Relaxed structures: amorphous Si51Mg23Al21Ca5 oxide

A learned potential made each cell by melting and quenching, and DFT then relaxed it at 0 K.

A cell of the glass, with its volume free (Al8Ca2Mg9O63Si20), relaxed in r2SCAN+rVV10:
102
Lattice="11.1281 0 0 0 11.1281 0 0 0 11.1281" pbc="T T T"
O 2.08 0.26 0.005
O 6.656 0.805 0.124
O 9.985 1.579 0.252
Si 5.541 5.8 0.261
Si 3.035 7.333 0.484
Si 10.05 8.524 0.553
Al 9.786 11.009 0.577
Si 3.417 0.835 0.712
O 4.377 10.611 0.808
Ca 9.654 3.725 1.02
O 4.436 6.751 1.046
O 8.881 9.54 1.031
Al 6.295 10.457 1.053
O 0.698 3.833 1.174
O 6.442 4.998 1.373
Mg 1.354 10.19 1.375
O 2.23 8.289 1.566
O 10.815 7.872 1.852
O 10.947 0.071 2.046
O 3.065 1.484 2.143
Mg 1.613 2.787 2.416
Si 6.906 4.28 2.748
Si 1.075 7.871 2.692
O 6.649 10.848 2.651
O 6.343 2.722 2.779
O 8.498 4.357 2.995
O 8.971 1.412 3.089
Mg 4.249 2.739 3.178
Al 7.234 1.18 3.263
Si 10.411 0.793 3.373
O 2.761 3.95 3.432
O 1.442 6.57 3.431
O 1.143 9.326 3.469
O 0.396 1.96 3.814
O 6.171 5.026 4.007
Al 1.869 5.153 4.293
O 0.224 4.453 4.625
O 10.43 10.867 4.639
Mg 9.309 4.498 4.791
Si 0.516 9.744 4.946
O 7.033 1.082 5.02
O 4.46 2.139 4.954
Si 0.23 2.917 5.222
Si 6.36 4.889 5.604
O 9.82 2.746 5.666
O 11.125 8.465 5.686
Si 5.833 1.868 5.761
O 2.575 5.601 5.807
O 1.651 10.593 5.753
O 6.508 3.348 6.059
O 7.853 5.545 6.053
Ca 8.895 0.718 6.346
O 1.385 2.685 6.299
O 5.179 5.685 6.318
Mg 3.347 2.081 6.592
Si 3.692 5.34 6.88
O 3.937 10.004 6.989
O 5.274 1.125 7.06
Si 2.446 10.52 7.189
O 3.77 3.812 7.553
Mg 10.978 8.62 7.558
Si 7.893 5.941 7.717
O 9.763 10.096 7.764
Al 5.423 10.571 7.797
O 7.227 10.639 7.762
O 2.352 0.858 7.925
O 6.941 7.146 8.052
O 8.557 2.005 8.223
O 9.413 6.227 8.172
O 1.595 9.54 8.212
Mg 1.259 2.558 8.296
O 3.4 6.103 8.31
O 7.371 4.565 8.372
Si 8.456 10.156 8.703
O 0.486 7.238 8.793
Mg 2.368 7.71 8.805
O 5.385 8.875 8.822
Si 7.574 3.098 8.945
O 10.972 1.531 9.052
Al 3.591 4.507 9.239
O 6.11 2.515 9.268
O 4.902 0.07 9.431
Si 10.415 6.411 9.466
Si 6.649 8.031 9.51
O 8.106 8.8 9.469
Mg 0.984 11.029 9.526
O 2.069 3.766 9.645
Si 9.497 1.695 9.759
O 8.899 0.091 9.918
O 10.762 4.989 10.122
Si 5.553 1.363 10.241
O 8.558 3.1 10.251
Al 4.641 9.604 10.339
O 3.289 8.422 10.409
O 4.736 4.76 10.479
O 6.527 6.697 10.481
O 9.774 7.282 10.7
Al 1.193 4.653 10.888
O 4.236 1.968 10.998
O 2.078 6.182 11.044
O 11.065 9.728 11.024
O 6.156 9.082 11.096

A cell of the glass, with its volume free (Al8Ca2Mg9O61Si19), relaxed in r2SCAN+rVV10:
99
Lattice="10.5829 0 0 0 10.5829 0 0 0 10.5829" pbc="T T T"
Si 5.35 0.452 0.023
Si 0.825 3.551 0.022
Mg 2.431 9.254 0.105
O 6.05 9.57 0.147
O 2.2 2.749 0.327
Al 0.085 6.549 0.313
O 7.376 3.364 0.423
O 10.139 2.624 0.519
Si 8.497 2.281 0.567
O 0.87 5.015 0.731
O 9.114 6.338 1.032
O 1.056 7.796 1.015
O 0.95 10.465 1.025
O 5.606 1.258 1.428
O 4.805 5.666 1.53
Mg 2.606 0.939 1.579
Al 6.031 6.889 1.683
Ca 2.693 5.665 1.86
Al 0.287 9.123 1.945
O 3.271 9.4 1.933
O 8.185 1.489 1.99
O 7.1 5.432 2.096
O 9.179 9.022 2.162
Si 8.656 5.724 2.439
Si 6.677 1.597 2.624
O 6.681 8.167 2.629
Al 5.511 4.589 2.834
O 9.45 4.41 2.896
O 1.343 3.511 3.23
O 3.8 4.115 3.213
Si 8.156 8.405 3.237
O 6.366 3.059 3.328
Si 2.819 8.697 3.29
O 3.171 1.52 3.429
O 3.111 7.155 3.473
O 1.117 8.908 3.528
O 8.74 6.84 3.664
Si 2.797 3.027 3.806
O 6.398 0.554 3.864
Si 0.066 4.215 3.982
O 5.611 5.8 4.13
O 0.368 0.755 4.526
Mg 4.573 0.415 4.631
O 0.52 5.625 4.592
O 3.126 9.673 4.594
O 8.239 9.122 4.653
Al 1.382 10.006 4.927
O 10.06 3.201 5.071
Ca 2.726 5.901 5.25
O 8.366 1.309 5.257
Al 7.356 10.405 5.348
Si 9.947 1.638 5.43
Mg 6.906 2.752 5.428
O 2.74 3.377 5.449
Si 6.057 5.783 5.63
Mg 9.649 6.587 5.639
O 5.007 2.061 5.823
O 7.232 4.717 5.936
O 5.727 9.775 5.937
O 6.436 7.226 6.273
O 4.721 5.178 6.437
Si 3.668 2.555 6.531
O 3.942 7.826 6.7
O 1.283 9.802 6.675
Si 5.45 8.434 6.795
O 9.481 8.085 6.911
O 2.742 1.313 7.003
O 10.522 1.483 6.961
O 9.565 5.128 7.008
O 1.76 6.706 7.097
O 7.563 2.624 7.426
O 7.912 10.363 7.388
Si 1.249 0.657 7.461
Al 7.843 4.338 7.632
O 3.897 3.366 7.995
Si 4.719 4.839 8.045
Si 3.028 7.229 7.958
Mg 0.662 8.169 7.963
Si 8.87 9.133 7.983
O 5.575 8.581 8.402
Al 7.449 1.242 8.465
Si 10.143 5.121 8.521
O 6.231 4.817 8.555
O 3.8 5.978 8.731
O 10.172 9.646 8.795
O 1.423 0.866 9.029
O 0.624 3.94 8.996
O 2.489 8.308 9.007
O 5.86 1.149 9.237
O 8.701 4.733 9.184
O 0.027 6.555 9.152
O 8.012 8.398 9.156
Mg 3.058 1.885 9.346
Si 6.515 8.4 9.711
O 8.533 1.183 9.892
Mg 10.421 0.497 10.1
Mg 7.228 5.156 10.386
O 3.716 0.411 10.491
O 6.38 7.024 10.535

A cell of the glass, with its volume free (Al8Ca2Mg9O63Si20), relaxed in r2SCAN+rVV10:
102
Lattice="10.6795 0 0 0 10.6795 0 0 0 10.6795" pbc="T T T"
O 9.503 6.41 0.01
O 1.4 2.882 0.124
Mg 10.007 2.135 0.218
O 4.61 0.097 0.496
Al 8.707 7.873 0.463
O 4.707 7.86 0.593
Si 1.931 4.246 0.719
O 8.017 1.194 0.885
O 9.95 9.039 0.855
O 8.116 4.465 1.244
Si 3.039 7.918 1.232
O 2.041 0.504 1.331
Al 6.323 3.919 1.323
O 0.642 5.076 1.329
O 7.294 7.55 1.322
O 5.685 5.512 1.533
Si 5.773 7.111 1.616
Si 3.563 0.052 1.705
O 1.422 7.635 1.706
O 3.007 4.116 1.948
O 10.292 1.28 1.955
Si 8.732 0.998 2.305
O 3.541 6.698 2.337
O 3.377 9.208 2.299
Si 0.713 6.336 2.357
Mg 10.273 8.997 2.733
Al 1.126 1.05 2.793
O 5.854 3.005 2.777
O 3.825 1.14 2.881
O 10.016 6.955 2.966
Si 3.199 5.258 3.089
Mg 8.65 5.431 3.095
O 8.695 10.238 3.095
O 5.6 7.782 3.156
O 8.329 2.151 3.373
O 6.124 0.319 3.484
Si 5.246 1.66 3.475
O 1.666 5.727 3.583
O 1.229 2.505 3.723
O 0.861 10.227 3.789
Mg 3.793 7.958 4.049
O 10.036 4.574 4.109
O 7.121 5.946 4.207
O 4.171 5.05 4.3
Al 7.437 10.231 4.349
Si 6.453 7.376 4.518
Si 0.228 3.347 4.646
Mg 5.935 4.285 4.569
O 4.884 2.258 4.947
O 2.106 8.149 4.935
O 7.434 8.588 4.88
Si 8.319 2.264 5.011
Si 1.154 9.415 5.197
O 9.901 2.326 5.448
O 7.389 3.435 5.48
Ca 0.441 6.316 5.502
O 7.746 0.813 5.557
O 5.188 7.444 5.611
O 10.435 8.713 5.71
O 1.174 4.085 5.836
O 4.278 0.078 6.437
Si 4.369 1.724 6.389
O 1.667 10.388 6.387
O 2.799 2.139 6.539
Si 1.78 3.246 7.091
O 6.654 5.75 7.104
Al 9.579 8.678 7.235
Al 5.393 7.014 7.325
Mg 7.131 1.123 7.439
O 9.281 4.585 7.358
O 8.975 7.058 7.375
O 8.187 9.738 7.438
Si 2.983 10.287 7.35
O 5.422 2.233 7.467
Si 8.158 5.726 7.711
O 3.161 8.736 7.835
O 0.494 2.771 7.955
O 2.759 4.13 8.01
O 8.469 2.18 8.228
Si 9.623 3.235 8.228
O 1.622 6.531 8.244
O 4.297 6.09 8.354
O 6.011 8.259 8.419
O 0.118 8.873 8.601
Si 7.18 9.355 8.65
Ca 5.662 4.072 8.674
Si 2.812 5.568 8.744
O 2.958 0.355 8.774
Al 1.758 8.18 8.828
O 6.375 0.015 9.041
O 7.687 5.324 9.286
Mg 4.389 9.375 9.692
O 10.603 0.675 9.834
O 8.304 8.953 9.769
O 9.661 3.793 9.85
Al 10.011 9.79 9.964
Mg 1.788 1.123 10.087
O 2.696 5.252 10.333
O 2.572 8.466 10.377
Si 8.763 5.013 10.516
O 5.928 3.055 10.576
Mg 6.26 1.148 10.662

A cell of the glass, with its volume free (Al8Ca2Mg9O63Si20), relaxed in r2SCAN+rVV10:
102
Lattice="10.7174 0 0 0 10.7174 0 0 0 10.7174" pbc="T T T"
O 4.324 4.686 0.031
O 1.419 0.089 0.218
Si 10.319 3.853 0.307
O 5.172 7.16 0.303
Si 5.617 5.569 0.447
O 0.982 8.072 0.428
O 8.01 0.603 0.567
Si 1.225 1.594 0.706
O 2.675 2.313 0.774
O 9.46 6.724 0.817
Mg 2.625 4.267 0.858
O 8.928 3.72 1.124
Si 7.954 9.721 1.096
O 0.744 4.553 1.195
O 9.46 9.239 1.447
Si 10.404 7.868 1.451
Mg 4.019 1.183 1.689
Ca 3.092 8.058 1.719
O 4.492 10.023 1.673
O 6.314 5.258 1.846
Mg 8.387 5.473 1.879
Mg 7.789 2.268 2.047
O 0.397 1.706 2.105
O 5.725 1.904 2.431
O 2.904 5.627 2.388
O 7.065 9.747 2.435
O 0.434 7.519 2.838
Si 5.493 9.473 2.779
Mg 0.866 5.486 2.92
O 5.077 7.925 2.94
O 2.873 0.99 3.195
O 7.873 6.815 3.281
O 9.805 5.175 3.509
Mg 6.028 6.351 3.487
O 9.105 1.596 3.613
Si 0.044 1.472 3.653
O 4.407 3.807 3.652
Si 5.458 2.575 3.907
Si 3.443 5.105 3.862
O 2.535 9.021 3.877
O 0.562 10.644 4.054
Si 2.275 10.619 4.13
O 7.072 2.947 4.213
Si 8.943 6.232 4.324
O 5.197 9.933 4.352
O 1.978 4.886 4.598
O 4.346 6.197 4.588
Mg 0.565 8.541 4.572
O 0.652 2.47 4.734
Mg 4.076 8.145 4.8
Si 8.109 1.867 4.955
O 7.396 0.429 5.106
O 9.646 7.494 5.131
O 4.981 1.793 5.217
O 8.074 5.37 5.413
O 6.949 8.558 5.59
Si 6.315 10.06 5.572
O 2.588 0.301 5.694
Al 1.519 3.592 5.733
O 8.87 2.314 6.229
Al 8.499 8.219 6.275
Al 3.693 1.595 6.366
O 1.377 8.741 6.379
O 2.937 3.12 6.572
O 5.951 5.956 6.752
O 3.882 7.86 6.777
Si 7.534 5.629 6.887
O 9.101 9.655 6.94
O 5.554 10.325 6.933
O 0.481 3.949 7.204
Al 1.967 10.307 7.266
O 8.37 6.905 7.468
Mg 10.093 2.327 7.626
Si 4.957 6.918 7.589
Al 2.176 7.681 7.555
O 0.434 0.497 7.699
O 7.763 4.346 7.836
O 3.402 0.664 7.924
O 1.042 6.408 8.138
Si 9.819 10.364 8.144
O 3.854 6.055 8.39
O 5.297 3.513 8.54
Si 0.902 4.825 8.524
Al 4.88 10.621 8.505
O 6.006 7.691 8.573
O 2.129 9.073 8.686
O 8.894 0.875 8.76
Si 6.766 3.921 9.043
Al 3.877 4.414 8.989
O 6.21 0.677 9.297
O 2.168 4.225 9.326
Ca 9.596 7.002 9.335
O 10.165 9.301 9.313
O 10.294 4.723 9.552
Si 7.618 1.165 9.752
O 4.602 9.419 9.753
O 7.548 2.77 9.871
O 6.738 5.259 10
Si 5.74 8.349 10.036
Al 1.076 9.412 10.029
O 0.164 2.411 10.429
O 7.212 8.846 10.631

A cell of the glass, with its volume free (Al8Ca2Mg8O60Si19), relaxed in r2SCAN+rVV10:
97
Lattice="10.5395 0 0 0 10.5395 0 0 0 10.5395" pbc="T T T"
O 4.286 5.782 0.009
O 9.382 5.777 0.067
O 0.588 8.169 0.125
O 2.457 10.004 0.115
Si 5.789 6.314 0.303
Mg 3.99 3.97 0.597
O 1.002 4.214 0.579
Al 9.648 7.413 0.722
Al 7.09 9.017 0.785
O 5.959 7.726 1.054
O 6.486 5.115 1.2
O 0.044 10.374 1.286
O 2.696 2.607 1.578
O 4.366 0.69 1.656
O 3.16 7.669 1.678
Mg 7.117 1.59 1.939
O 7.906 10.154 1.869
Si 1.624 3.775 1.998
Mg 3.263 9.594 1.981
O 5.082 3.186 2.136
O 2.733 4.999 2.205
Si 9.399 0.12 2.371
O 9.197 1.711 2.367
O 9.345 7.368 2.399
Si 3.969 2.013 2.53
Si 3.191 6.47 2.723
Al 6.221 4.482 2.89
O 7.558 3.304 3.024
O 0.576 3.357 3.061
Al 9.373 3.336 3.346
O 4.729 6.255 3.323
O 7.112 6.358 3.606
Si 8.793 6.563 3.675
O 6.448 1.013 3.831
O 9.335 5.087 3.786
O 9.702 10 3.815
O 2.199 6.874 3.91
O 2.756 9.583 3.863
O 3.563 1.865 4.023
O 5.781 8.735 4.081
Si 5.812 7.109 4.272
Al 7.091 2.555 4.733
O 5.951 4.023 4.668
Si 2.241 8.289 4.667
Si 6.191 10.208 4.74
O 8.911 7.644 4.909
O 9.029 2.5 4.985
Si 9.798 8.995 5.079
Mg 2.789 0.626 5.218
O 0.779 8.524 5.228
O 3.22 4.66 5.396
O 0.85 0.937 5.529
O 7.524 10.03 5.582
O 0.723 3.565 5.74
O 4.969 0.053 5.826
Al 4.894 4.814 5.819
O 5.534 6.54 5.787
Si 10.417 2.212 5.854
O 3.209 8.102 5.967
Si 1.896 4.515 6.278
O 6.598 2.095 6.385
O 1.203 5.952 6.498
O 9.713 9.614 6.651
Si 5.303 1.304 6.854
O 3.896 2.1 6.947
Al 8.008 9.709 7.206
O 2.317 10.222 7.227
Al 0.556 0.143 7.285
O 10.137 1.721 7.378
Si 2.803 8.675 7.426
O 4.938 4.42 7.563
Mg 5.552 7.272 7.736
O 2.318 3.923 7.766
Si 0.532 6.626 7.789
O 9.524 6.793 7.772
O 7.052 8.429 7.759
Si 3.797 3.348 8.052
O 1.452 7.97 8.055
O 5.479 0.853 8.427
O 3.983 8.239 8.424
O 8.057 0.357 8.545
Mg 8.116 7.309 8.867
O 0.96 5.708 9.112
O 0.298 0.021 9.175
Mg 9.536 1.61 9.179
O 9.652 3.531 9.441
O 6.538 6.243 9.365
Si 6.763 0.702 9.453
O 3.961 2.774 9.566
Ca 7.551 4.206 9.903
Si 10.515 4.758 10.013
Ca 2.655 7.259 10.082
Mg 3.984 0.732 10.188
O 7.214 1.976 10.365
O 6.094 10.147 10.414
O 8.427 8.344 10.451
Si 0.838 9.788 10.523

A cell of the glass, with its volume free (Al8Ca2Mg9O61Si19), relaxed in r2SCAN+rVV10:
99
Lattice="10.7249 0 0 0 10.7249 0 0 0 10.7249" pbc="T T T"
O 6.161 1.456 0.011
Ca 8.087 10.705 0.409
O 9.707 1.619 0.636
O 3.498 7.207 0.594
O 6.124 7.256 0.561
O 3.457 0.767 0.817
Si 4.776 8.099 0.841
Si 7.701 7.076 0.908
O 4.494 4.362 1.052
O 0.122 7.16 1.297
Al 2.808 4.064 1.528
Mg 1.992 7.132 1.663
O 8.332 8.345 1.723
Mg 6.049 1.872 1.898
O 2.021 2.548 1.974
Mg 10.699 2.454 1.999
O 7.646 5.816 1.968
O 7.08 3.431 2.137
O 9.831 4.129 2.087
Si 2.993 1.228 2.303
Mg 5.785 4.914 2.407
Al 9.94 8.134 2.443
O 4.875 8.658 2.404
O 7.103 0.351 2.501
Si 8.343 4.371 2.517
O 10.571 9.767 2.492
O 2.52 5.344 2.65
O 4.336 1.909 3.005
O 2.421 0.075 3.189
O 2.086 7.63 3.567
O 10.711 1.479 3.77
Si 10.445 10.605 3.839
O 5.501 6.589 3.908
Si 5.352 8.255 3.889
Si 2.12 6.081 4.039
Si 7.343 10.608 3.988
O 8.133 4.567 4.123
O 4.924 4.189 4.235
O 9.829 7.577 4.165
O 6.799 8.986 4.223
O 0.678 5.502 4.427
Mg 2.581 9.346 4.408
O 8.909 10.272 4.395
Al 4.049 2.659 4.624
O 2.365 2.962 4.933
Si 4.82 5.575 5.043
O 6.802 0.835 5.128
Al 0.701 2.49 5.13
O 4.339 8.626 5.055
O 0.613 9.941 5.051
Mg 8.431 8.393 5.24
O 3.213 5.901 5.286
Si 10.526 6.561 5.312
O 10.142 3.501 5.559
Si 8.798 4.343 5.577
O 9.195 5.912 6.002
O 4.588 1.968 6.128
O 2.799 10.302 6.323
O 0.802 7.174 6.371
Si 1.234 10.579 6.435
O 0.879 1.406 6.533
O 5.509 5.705 6.457
Al 5.988 1.063 6.625
O 7.728 3.701 6.555
Mg 4.15 9.049 7.005
O 8.232 8.825 7.053
Mg 2.254 6.241 7.335
O 5.861 10.101 7.303
Ca 2.827 2.333 7.5
O 0.638 9.778 7.705
O 1.956 4.388 7.975
O 5.925 7.681 7.987
Si 6.915 9.016 8.002
O 6.438 1.977 8.143
Si 5.669 6.05 8.06
O 2.714 8.052 8.075
Al 7.518 3.547 8.245
Mg 9.478 9.501 8.508
O 6.687 5.025 8.734
O 4.23 5.845 8.779
Si 1.517 8.864 8.779
O 4.198 0.685 9.035
O 9.537 0.573 9.088
O 4.436 3.133 9.29
O 8.78 3.119 9.299
Si 5.377 1.828 9.415
Si 1.149 4.214 9.367
O 0.203 8.172 9.441
O 7.57 9.386 9.402
O 0.622 2.677 9.508
O 0.138 5.396 9.6
Si 9.823 1.985 9.778
O 2.194 9.897 9.855
Al 4.081 4.657 10.055
O 8.574 6.78 10.344
Si 3.621 10.513 10.284
Al 10.291 6.796 10.369
O 2.324 4.428 10.566
O 4.747 9.407 10.606
